Relaxed surfaces of VNi2Pd4Pt3 (Pm)

Miller indices refer to the conventional cell with roughly a = 6.1 Å, b = 3.8 Å, c = 6.1 Å, beta = 90.2°. A slab's termination, or an adsorbate's site, needn't be the most stable one. Unless it was free, the lattice is the bulk crystal's, which may come from another functional.

A (010) slab (4 Ni, 8 Pd, 6 Pt and 2 V atoms, net moment 2.2 μB), relaxed in RPBE with the first 10 atoms held:
20
Lattice="6.1107 0 0 -0.0352 6.1982 0 0 0 20.3767" pbc="T T F"
Pt 1.825 0.625 9.219
Pt 5.47 1.818 9.219
Ni 3.075 3.059 9.219
Pd 0.555 4.348 9.219
Pt 4.256 5.627 9.219
V 6.064 0.057 11.158
Ni 3.722 1.222 11.158
Pd 1.303 2.441 11.158
Pd 4.808 3.715 11.158
Pd 2.373 4.979 11.158
Pd 1.295 2.409 7.228
Pd 4.813 3.743 7.246
Pd 2.307 5.094 7.175
V 6.097 0.011 7.514
Ni 3.692 1.258 7.467
Ni 3.106 3.032 12.918
Pt 1.846 0.649 13.047
Pt 5.479 1.787 13.007
Pt 4.236 5.606 13.02
Pd 0.566 4.345 13.132

A (010) slab (4 Ni, 8 Pd, 6 Pt and 2 V atoms, net moment 2.1 μB), relaxed in RPBE with the first 10 atoms held:
20
Lattice="6.1107 0 0 -0.0352 6.1982 0 0 0 20.3767" pbc="T T F"
Pd 2.307 5.094 5.925
Pd 1.295 2.409 5.978
Pd 4.813 3.743 5.996
Ni 3.692 1.258 6.217
V 6.097 0.011 6.264
Pt 1.825 0.625 7.969
Pt 5.47 1.818 7.969
Ni 3.075 3.059 7.969
Pd 0.555 4.348 7.969
Pt 4.256 5.627 7.969
Ni 3.681 1.235 9.894
Pd 1.277 2.476 9.894
Pd 4.847 3.715 9.907
Pd 2.371 4.958 9.916
V 6.084 0.039 10.061
Ni 3.107 3.041 11.656
Pt 1.852 0.673 11.793
Pt 5.456 1.807 11.777
Pt 4.221 5.601 11.781
Pd 0.575 4.352 11.914

A (010) slab (4 Ni, 8 Pd, 6 Pt and 2 V atoms, net moment 2.2 μB), relaxed in RPBE with the first 10 atoms held:
20
Lattice="6.1107 0 0 -0.0352 6.1982 0 0 0 20.3767" pbc="T T F"
Pd 0.566 4.345 5.995
Pt 1.846 0.649 6.079
Pt 5.479 1.787 6.119
Pt 4.236 5.606 6.106
Ni 3.106 3.032 6.209
V 6.064 0.057 7.969
Ni 3.722 1.222 7.969
Pd 1.303 2.441 7.969
Pd 4.808 3.715 7.969
Pd 2.373 4.979 7.969
Pt 1.824 0.637 9.919
Pt 5.46 1.841 9.91
Ni 3.068 3.086 9.935
Pt 4.234 5.575 9.931
Pd 0.598 4.316 9.957
V 6.086 0.013 11.601
Ni 3.702 1.25 11.657
Pd 1.301 2.385 11.935
Pd 4.82 3.737 11.914
Pd 2.301 5.119 11.995

A (010) slab with H added as an adsorbate (1 H, 4 Ni, 8 Pd, 6 Pt and 2 V atoms, net moment 2 μB), relaxed in RPBE with the first 10 atoms held:
21
Lattice="6.1107 0 0 -0.0352 6.1982 0 0 0 20.3767" pbc="T T F"
Pd 2.307 5.094 5.925
Pd 1.295 2.409 5.978
Pd 4.813 3.743 5.996
Ni 3.692 1.258 6.217
V 6.097 0.011 6.264
Pt 1.825 0.625 7.969
Pt 5.47 1.818 7.969
Ni 3.075 3.059 7.969
Pd 0.555 4.348 7.969
Pt 4.256 5.627 7.969
Ni 3.684 1.227 9.898
Pd 1.278 2.461 9.898
Pd 4.838 3.704 9.898
Pd 2.367 4.967 9.912
V 6.07 0.038 10.053
Ni 3.113 3.04 11.649
Pt 5.44 1.815 11.82
Pt 4.208 5.584 11.773
Pt 1.859 0.654 11.856
Pd 0.566 4.352 11.898
H 0.668 1.392 12.904

A (010) slab with H added as an adsorbate (1 H, 4 Ni, 8 Pd, 6 Pt and 2 V atoms, net moment 2.2 μB), relaxed in RPBE with the first 10 atoms held:
21
Lattice="6.1107 0 0 -0.0352 6.1982 0 0 0 20.3767" pbc="T T F"
Pd 2.307 5.094 5.925
Pd 1.295 2.409 5.978
Pd 4.813 3.743 5.996
Ni 3.692 1.258 6.217
V 6.097 0.011 6.264
Pt 1.825 0.625 7.969
Pt 5.47 1.818 7.969
Ni 3.075 3.059 7.969
Pd 0.555 4.348 7.969
Pt 4.256 5.627 7.969
Ni 3.67 1.247 9.887
Pd 1.271 2.462 9.9
Pd 4.848 3.718 9.902
Pd 2.36 4.961 9.918
V 6.059 0.05 10.044
Ni 3.099 3.039 11.649
Pt 1.814 0.678 11.845
Pt 5.434 1.831 11.772
Pt 4.221 5.614 11.762
Pd 0.571 4.337 11.957
H 1.407 5.66 12.944

A (010) slab with H added as an adsorbate (1 H, 4 Ni, 8 Pd, 6 Pt and 2 V atoms, net moment 1.8 μB), relaxed in RPBE with the first 10 atoms held:
21
Lattice="6.1107 0 0 -0.0352 6.1982 0 0 0 20.3767" pbc="T T F"
Pd 0.566 4.345 5.995
Pt 1.846 0.649 6.079
Pt 5.479 1.787 6.119
Pt 4.236 5.606 6.106
Ni 3.106 3.032 6.209
V 6.064 0.057 7.969
Ni 3.722 1.222 7.969
Pd 1.303 2.441 7.969
Pd 4.808 3.715 7.969
Pd 2.373 4.979 7.969
Pt 1.822 0.634 9.922
Pt 5.478 1.838 9.911
Ni 3.068 3.077 9.868
Pt 4.224 5.577 9.938
Pd 0.577 4.318 9.986
V 6.072 0.035 11.599
Ni 3.742 1.208 11.692
Pd 4.694 3.682 11.913
Pd 1.415 2.451 11.95
Pd 2.235 5.206 12.058
H 3.213 2.59 12.529

A (010) slab with OH added as an adsorbate (1 H, 4 Ni, 1 O, 8 Pd, 6 Pt and 2 V atoms, net moment 3.4 μB), relaxed in RPBE with the first 10 atoms held:
22
Lattice="6.1107 0 0 -0.0352 6.1982 0 0 0 20.3767" pbc="T T F"
Pd 0.566 4.345 5.995
Pt 1.846 0.649 6.079
Pt 5.479 1.787 6.119
Pt 4.236 5.606 6.106
Ni 3.106 3.032 6.209
V 6.064 0.057 7.969
Ni 3.722 1.222 7.969
Pd 1.303 2.441 7.969
Pd 4.808 3.715 7.969
Pd 2.373 4.979 7.969
Pt 1.796 0.624 9.925
Pt 5.472 1.834 9.918
Ni 3.062 3.09 9.902
Pt 4.247 5.585 9.933
Pd 0.579 4.33 9.957
Ni 3.65 1.276 11.605
V 6.049 0.014 11.669
Pd 1.341 2.451 11.894
Pd 4.778 3.68 11.885
Pd 2.367 5.079 11.933
O 5.971 0.048 13.473
H 5.127 0.118 13.953

A (010) slab with OH added as an adsorbate (1 H, 4 Ni, 1 O, 8 Pd, 6 Pt and 2 V atoms, net moment 3.5 μB), relaxed in RPBE with the first 10 atoms held:
22
Lattice="6.1107 0 0 -0.0352 6.1982 0 0 0 20.3767" pbc="T T F"
Pd 0.566 4.345 5.995
Pt 1.846 0.649 6.079
Pt 5.479 1.787 6.119
Pt 4.236 5.606 6.106
Ni 3.106 3.032 6.209
V 6.064 0.057 7.969
Ni 3.722 1.222 7.969
Pd 1.303 2.441 7.969
Pd 4.808 3.715 7.969
Pd 2.373 4.979 7.969
Pt 5.462 1.837 9.899
Ni 3.071 3.073 9.922
Pd 0.58 4.337 9.934
Pt 4.229 5.589 9.927
Pt 1.838 0.636 9.952
V 6.048 0.045 11.619
Ni 3.72 1.226 11.795
Pd 1.336 2.446 11.885
Pd 4.793 3.733 11.862
Pd 2.24 5.085 11.984
O 5.141 0.524 13.206
H 5.519 1.261 13.723
